Relaxed point defects in YBiAl2O6 (Pmc21)

Each is one defect in a periodic cell, named by the atoms that it adds and removes. Nearby atoms may have rearranged, and its site needn't be the most stable one. Unless it was free, the lattice is the bulk crystal's, which may come from another functional.

One interstitial Na atom (Al16Bi8NaO48Y8, charge +1), loosely relaxed in r2SCAN:
81
Lattice="0 10.5092 0 -7.4938 5.2546 -5.3379 -7.4938 5.2546 5.3379" pbc="T T T"
Y -7.446 9.15 -5.097
Y -7.479 14.444 -5.112
O -9.069 7.673 -3.812
O -5.916 7.727 -3.821
O -9.036 12.956 -3.847
O -5.97 12.983 -3.816
O -7.493 9.583 -2.79
O -7.5 14.888 -2.821
Al -9.313 9.195 -2.669
Al -9.29 14.451 -2.737
O -3.748 3.823 -2.565
Al -5.695 9.221 -2.588
Bi -11.242 11.817 -2.565
Al -5.7 14.404 -2.64
Bi -3.752 6.153 -2.485
Y -7.488 6.641 -2.432
Y -7.512 11.869 -2.429
O -3.749 9.153 -2.342
O -9.548 10.689 -1.566
O -5.52 10.784 -1.561
O -9.571 15.998 -1.591
O -5.525 5.431 -1.517
O -9.021 8.082 -1.156
O -9.037 13.331 -1.208
O -5.985 8.066 -1.131
O -6.011 13.337 -1.137
Bi -11.247 15.006 -0.577
O -11.248 11.998 -0.25
O -7.531 6.154 -0.092
O -3.755 6.771 -0.119
Bi -11.249 9.314 -0.096
O -7.539 11.447 -0.079
Al -1.796 1.323 -0.026
Bi -3.754 3.985 0.033
Al -9.31 6.648 0.037
Al -5.705 6.556 0.049
Al -1.798 6.556 0.05
Bi -3.754 9.112 -0.049
Al -13.145 11.841 0.002
Al -9.346 11.843 0.003
Al -5.707 11.831 -0.027
O -3.754 12.16 0.039
Al -13.182 17.157 0.037
O -11.25 17.342 -0.005
Y -7.509 9.19 0.224
Y -7.537 14.406 0.241
O -5.458 5.024 1.112
O -2.048 5.029 1.115
O -12.872 10.309 1.122
O -9.618 10.315 1.123
O -5.43 10.315 1.074
O -2.071 10.315 1.074
O -12.842 15.596 1.155
O -9.651 15.601 1.152
Na -11.247 13.411 1.256
O -9.029 7.727 1.52
O -5.964 7.702 1.491
O -5.931 12.925 1.53
O -9.083 12.985 1.515
Bi -3.752 11.906 2.303
O -7.497 9.634 2.516
O -7.505 14.842 2.545
Bi -11.244 16.836 2.527
O -3.751 3.637 2.608
O -3.749 8.92 2.615
Al -5.707 9.196 2.601
Al -9.296 9.15 2.698
Al -9.302 14.477 2.75
Al -5.685 14.451 2.669
Y -7.493 6.617 2.911
Y -7.524 11.898 2.906
O -5.429 10.74 3.746
O -5.449 5.432 3.772
O -9.472 10.69 3.823
O -9.477 16.043 3.776
O -5.96 8.078 4.131
O -8.983 8.084 4.201
O -9.009 13.322 4.207
O -5.976 13.337 4.182
O -7.465 11.408 5.247
O -7.457 6.192 5.259

One interstitial Na atom (Al16Bi8NaO48Y8, charge -1), loosely relaxed in r2SCAN:
81
Lattice="0 10.5092 0 -7.4938 5.2546 -5.3379 -7.4938 5.2546 5.3379" pbc="T T T"
Y -7.503 9.148 -5.135
Y -7.507 14.434 -5.107
O -9.147 7.638 -3.814
O -5.956 7.719 -3.849
O -9.047 12.928 -3.834
O -5.995 12.975 -3.829
O -7.535 9.527 -2.849
O -7.562 14.825 -2.826
Al -9.34 14.418 -2.718
Al -5.768 14.392 -2.662
Al -9.35 9.185 -2.626
Al -5.726 9.181 -2.639
Bi -11.247 11.741 -2.562
O -11.254 8.915 -2.467
Y -7.528 6.617 -2.43
O -3.759 9.183 -2.405
Y -7.528 11.831 -2.446
Bi -3.761 5.934 -2.059
O -9.455 10.726 -1.591
O -5.631 10.727 -1.607
O -9.63 15.975 -1.578
O -5.813 5.418 -1.52
O -8.999 8.042 -1.16
O -9.036 13.324 -1.187
O -5.97 13.294 -1.163
O -6.005 8.039 -1.147
Bi -11.256 14.883 -0.439
O -11.257 11.956 -0.276
O -3.761 11.804 -0.169
Bi -3.759 9.207 -0.06
O -7.511 11.459 -0.064
Bi -3.762 3.911 0.048
O -7.569 6.158 -0.006
Al -9.342 6.618 0.049
O -3.766 6.876 0.004
Al -13.184 11.814 -0.006
Al -9.324 11.816 -0.004
Al -5.69 11.777 -0.046
Al -1.831 11.78 -0.045
O -14.938 16.665 -0.004
Al -13.167 17.127 0.048
O -11.257 17.32 0.026
Al -5.755 6.552 0.075
Al -1.765 6.55 0.074
Bi -11.255 9.243 0.154
Y -7.504 9.181 0.228
Y -7.5 14.405 0.202
O -5.414 5.007 1.111
O -2.108 5.01 1.113
O -12.988 10.294 1.105
O -9.523 10.3 1.109
O -5.461 10.258 1.076
O -2.057 10.264 1.08
O -12.877 15.567 1.133
O -9.633 15.573 1.132
Na -11.253 13.052 1.444
O -9.02 7.722 1.508
O -5.973 7.672 1.508
O -5.871 12.889 1.526
O -9.06 12.976 1.488
Bi -3.757 11.965 2.334
O -11.254 8.922 2.494
O -7.451 9.578 2.51
O -7.479 14.785 2.487
O -3.759 8.858 2.648
Al -5.674 9.164 2.619
Bi -11.25 16.786 2.634
Al -9.246 9.14 2.676
Al -9.288 14.439 2.699
Al -5.664 14.44 2.712
Y -7.499 6.578 2.894
Y -7.502 11.874 2.903
O -5.561 5.472 3.743
O -9.386 15.983 3.734
O -9.206 10.675 3.821
O -5.385 10.717 3.758
O -9.04 8.042 4.173
O -5.977 8.071 4.152
O -9.006 13.294 4.189
O -6.015 13.299 4.179
O -7.503 6.207 5.274

One interstitial Na atom (Al16Bi8NaO48Y8, atomic moments summing to 0.9 μB), loosely relaxed in r2SCAN:
81
Lattice="0 10.5092 0 -7.4938 5.2546 -5.3379 -7.4938 5.2546 5.3379" pbc="T T T"
Y -7.468 9.144 -5.112
Y -7.487 14.462 -5.109
O -9.127 7.671 -3.811
O -5.923 7.733 -3.828
O -9.039 12.953 -3.848
O -5.978 12.988 -3.827
O -7.514 9.565 -2.837
O -7.521 14.864 -2.811
Al -9.306 14.448 -2.733
Al -5.716 14.415 -2.656
Al -9.327 9.214 -2.636
Al -5.717 9.211 -2.612
O -11.245 8.949 -2.495
Bi -11.242 11.785 -2.539
Y -7.505 6.64 -2.434
O -3.75 9.196 -2.353
Y -7.519 11.869 -2.435
Bi -3.753 6.136 -2.331
O -9.472 10.743 -1.582
O -5.596 10.768 -1.599
O -9.59 16.017 -1.608
O -5.633 5.454 -1.544
O -9.041 13.353 -1.196
O -8.996 8.082 -1.15
O -5.999 8.067 -1.144
O -5.972 13.336 -1.149
Bi -11.246 15.006 -0.556
O -11.247 11.968 -0.253
O -7.536 6.146 -0.069
O -3.755 6.819 -0.125
O -7.517 11.492 -0.063
O -3.752 11.915 -0.107
Al -1.814 1.304 -0.046
Bi -3.754 3.961 0.044
Al -9.308 6.644 0.041
Bi -3.753 9.188 -0.02
Al -13.157 11.841 0.001
Al -9.334 11.842 0.003
Al -5.689 11.811 -0.047
Al -13.184 17.153 0.041
O -11.25 17.335 -0.004
Al -5.715 6.564 0.05
Al -1.788 6.564 0.05
Bi -11.248 9.266 0.069
Y -7.502 9.209 0.228
Y -7.516 14.399 0.226
O -5.413 5.035 1.117
O -2.092 5.039 1.119
O -12.948 10.315 1.102
O -9.542 10.319 1.103
O -5.465 10.29 1.064
O -2.037 10.292 1.065
O -12.849 15.591 1.137
O -9.644 15.597 1.134
Na -11.246 13.34 1.292
O -9.022 7.733 1.511
O -5.962 7.699 1.492
O -5.875 12.925 1.528
O -9.075 12.99 1.509
Bi -3.751 12 2.294
O -7.476 9.612 2.527
O -7.483 14.824 2.499
O -3.749 8.909 2.608
O -11.243 9.068 2.606
Al -5.69 9.194 2.605
Bi -11.244 16.802 2.594
Al -9.28 9.162 2.683
Al -9.28 14.467 2.725
Al -5.67 14.469 2.703
Y -7.485 6.618 2.905
Y -7.505 11.896 2.902
O -5.409 10.758 3.73
O -9.401 16.025 3.739
O -5.526 5.488 3.754
O -9.367 10.713 3.796
O -5.956 8.099 4.143
O -9.021 8.083 4.189
O -8.995 13.323 4.194
O -6 13.337 4.188
O -7.479 6.239 5.276
O -7.46 11.4 5.269
